Relaxed crystal structures

KNaTiF6 (P63/mmc), relaxed in r2SCAN:
{"group": "P6_3/mmc", "cell": {"a": 5.959, "c": 8.984}, "sites": [["K", "2c", "1/3", "2/3", 0.25], ["Na", "2a", 0, 0, 0], ["Ti", "2d", "1/3", "2/3", 0.75], ["F", "12k", 0.192, 0.384, 0.6189]]}

KNaTiF6 (Pna21), relaxed in r2SCAN:
{"group": "Pna2_1", "cell": {"a": 11.512, "b": 5.872, "c": 7.991}, "sites": [["K", "4a", 0.0441, 0.5395, 0.25], ["Na", "4a", 0.8529, 0.9439, -0.0032], ["Ti", "4a", 0.1361, 0.0521, -0.0048], ["F", "4a", 0.2761, 0.9041, 0.9527], ["F", "4a", 0.9936, 0.2098, 0.0298], ["F", "4a", 0.2078, 0.3248, 0.0534], ["F", "4a", 0.0441, 0.7901, 0.9556], ["F", "4a", 0.1405, 0.9639, 0.2202], ["F", "4a", 0.1278, 0.1408, 0.7715]]}

KNaTiF6 (Pnma), relaxed in r2SCAN:
{"group": "Pnma", "cell": {"a": 9.714, "b": 5.666, "c": 9.69}, "sites": [["K", "4c", 0.0226, 0.25, 0.6722], ["Na", "4c", 0.868, 0.25, 0.0331], ["Ti", "4c", 0.2342, 0.25, 0.0884], ["F", "4c", 0.0975, 0.25, 0.9475], ["F", "4c", 0.362, 0.25, 0.2316], ["F", "8d", 0.331, 0.0171, 0.9902], ["F", "8d", 0.1349, 0.0067, 0.1684]]}

KNaTiF6 (P21/c), relaxed in r2SCAN:
{"group": "P2_1/c", "cell": {"a": 5.662, "b": 9.725, "c": 11.411, "beta": 120.67}, "sites": [["K", "4e", 0.064, 0.0289, 0.3223], ["Na", "4e", 0.2942, 0.1133, 0.0383], ["Ti", "4e", 0.342, 0.7277, 0.5863], ["F", "4e", 0.0163, 0.2007, 0.5061], ["F", "4e", 0.2073, 0.5802, 0.643], ["F", "4e", 0.2698, 0.6064, 0.4402], ["F", "4e", 0.2966, 0.1636, 0.8285], ["F", "4e", 0.4255, 0.6643, 0.2359], ["F", "4e", 0.4413, 0.6407, 1.0024]]}

KNaTiF6 (F-43m), relaxed in r2SCAN:
{"group": "F-43m", "cell": {"a": 8.239}, "sites": [["K", "4a", 0, 0, 0], ["Na", "4c", 0.25, 0.25, 0.25], ["Ti", "4d", 0.75, 0.75, 0.75], ["F", "24g", 0.5229, 0.25, 0.25]]}

KNaTiF6 (P312), relaxed in r2SCAN:
{"group": "P312", "cell": {"a": 5.631, "c": 5.373}, "sites": [["K", "1a", 0, 0, 0], ["Na", "1d", "1/3", "2/3", 0.5], ["Ti", "1f", "2/3", "1/3", 0.5], ["F", "6l", 0.3999, 0.0522, 0.6982]]}

KNaTiF6 (P212121), relaxed in r2SCAN:
{"group": "P2_12_12_1", "cell": {"a": 9.68, "b": 5.683, "c": 9.937}, "sites": [["K", "4a", 0.9699, 0.7479, 0.0697], ["Na", "4a", 0.3844, 0.2184, 0.2066], ["Ti", "4a", 0.2685, 0.7471, 0.3447], ["F", "4a", 0.2079, 0.4746, 0.2579], ["F", "4a", 0.4134, 0.5821, 0.422], ["F", "4a", 0.3945, 0.8029, 0.1994], ["F", "4a", 0.3314, 0.0346, 0.4163], ["F", "4a", 0.1548, 0.6855, 0.4902], ["F", "4a", 0.1348, 0.924, 0.2552]]}

KNaTiF6 (Pna21), relaxed in r2SCAN+rVV10:
{"group": "Pna2_1", "cell": {"a": 11.325, "b": 5.861, "c": 7.923}, "sites": [["K", "4a", 0.0404, 0.5401, 0.25], ["Na", "4a", 0.8525, 0.9408, 0.9977], ["Ti", "4a", 0.138, 0.0528, 0.998], ["F", "4a", 0.2818, 0.9098, 0.956], ["F", "4a", 0.9926, 0.2078, 0.0323], ["F", "4a", 0.2083, 0.3267, 0.0601], ["F", "4a", 0.0465, 0.789, 0.9549], ["F", "4a", 0.1419, 0.96, 0.2237], ["F", "4a", 0.1306, 0.1435, 0.773]]}

KNaTiF6 (P4/nmm), relaxed in r2SCAN+rVV10:
{"group": "P4/nmm", "origin": 2, "cell": {"a": 5.783, "c": 8.337}, "sites": [["K", "2a", 0.75, 0.25, 0], ["Na", "2c", 0.25, 0.25, 0.275], ["Ti", "2c", 0.25, 0.25, 0.7567], ["F", "2c", 0.25, 0.25, 0.5394], ["F", "2c", 0.25, 0.25, 0.9893], ["F", "8j", 0.0217, 0.0217, 0.7747]]}

KNaTiF6 (P63mc), relaxed in r2SCAN:
{"group": "P6_3mc", "cell": {"a": 5.859, "c": 10.402}, "sites": [["K", "2b", "1/3", "2/3", 0.745], ["Na", "2b", "1/3", "2/3", 0.3977], ["Ti", "2b", "1/3", "2/3", 0.1105], ["F", "6c", 0.1882, 0.8118, 0.2225], ["F", "6c", 0.4849, 0.5151, 0.0092]]}
